Relaxed structures: Zn0.25Cd0.75Se/MgSe0.875Te0.125 on Zn0.25Cd0.75Se(001)

Each layer is strained to the substrate's lattice, and an alloy is one quasirandom cell.

A superlattice of the two layers (Cd17Mg24Se45Te3Zn7), relaxed in r2SCAN:
96
Lattice="8.4825 0 0 0 8.4825 0 0 0 35.9593" pbc="T T T"
Cd 4.169 4.25 0.689
Cd 0.057 4.263 0.705
Zn 0.08 8.465 0.779
Cd 4.151 8.473 0.763
Se 6.462 8.459 2.089
Se 6.348 4.261 2.166
Se 2.013 8.469 2.339
Se 2.12 4.25 2.379
Zn 2.095 2.114 3.676
Cd 6.366 2.096 3.657
Zn 2.1 6.364 3.711
Cd 6.368 6.384 3.726
Se 0.1 2.125 5.108
Se 4.123 2.111 5.082
Se 4.112 6.361 5.145
Se 0.118 6.354 5.168
Cd 0.063 0.025 6.706
Cd 4.173 0.022 6.704
Cd 0.053 4.213 6.724
Cd 4.167 4.208 6.717
Se 6.361 0.002 8.193
Se 6.359 4.238 8.226
Se 2.117 0.113 8.364
Se 2.102 4.117 8.396
Zn 2.101 2.096 9.822
Cd 6.395 2.104 9.806
Cd 2.1 6.371 9.8
Cd 6.397 6.378 9.796
Se 4.13 2.124 11.211
Se 0.122 2.013 11.313
Se 4.243 6.35 11.322
Se 0.014 6.468 11.419
Zn 0.06 0.027 12.812
Cd 4.186 0.03 12.828
Cd 0.068 4.21 12.823
Cd 4.156 4.203 12.848
Se 6.48 0.035 14.169
Se 6.36 4.22 14.293
Se 2.008 0.011 14.36
Se 2.104 4.235 14.521
Zn 2.09 2.068 15.779
Cd 6.384 2.089 15.832
Zn 2.087 6.419 15.764
Cd 6.379 6.404 15.765
Se 4.105 2.067 17.212
Se 0.117 6.404 17.243
Se 4.113 6.418 17.18
Se 0.132 2.085 17.275
Mg 0.154 4.253 18.638
Mg 4.077 4.251 18.574
Mg 4.192 8.474 18.738
Mg 0.046 8.476 18.771
Te 6.339 4.252 20.136
Se 6.35 8.476 20.173
Se 2.137 4.253 20.251
Se 2.131 8.473 20.274
Mg 6.342 2.025 21.745
Mg 2.138 2.124 21.708
Mg 2.128 6.361 21.738
Mg 6.354 6.462 21.773
Se 0.006 2.11 23.157
Se 4.232 2.108 23.215
Se 0.007 6.376 23.214
Se 4.235 6.376 23.234
Mg 8.476 4.216 24.633
Mg 0.007 0.03 24.656
Mg 4.237 0.007 24.703
Mg 4.248 4.237 24.679
Se 2.102 0.03 26.128
Se 6.383 0.032 26.137
Se 2.101 4.212 26.119
Se 6.382 4.213 26.13
Mg 2.021 6.368 27.53
Mg 6.47 6.36 27.549
Mg 2.121 2.113 27.637
Mg 6.366 2.126 27.659
Se 0.014 2.106 29.116
Se 4.232 2.106 29.13
Se 0.015 6.383 29.119
Te 4.236 6.37 29.141
Mg 8.478 0.009 30.632
Mg 0.104 4.241 30.554
Mg 4.15 4.123 30.711
Mg 4.252 0.112 30.758
Se 2.086 0.026 32.142
Se 6.401 0.025 32.183
Se 2.073 4.22 32.208
Te 6.425 4.224 32.253
Mg 2.095 6.395 33.618
Mg 2.068 2.091 33.671
Mg 6.417 1.984 33.838
Mg 6.399 6.504 33.79
Se 4.191 2.092 35.111
Se 4.192 6.391 35.088
Se 0.067 6.503 35.22
Se 0.063 1.985 35.279
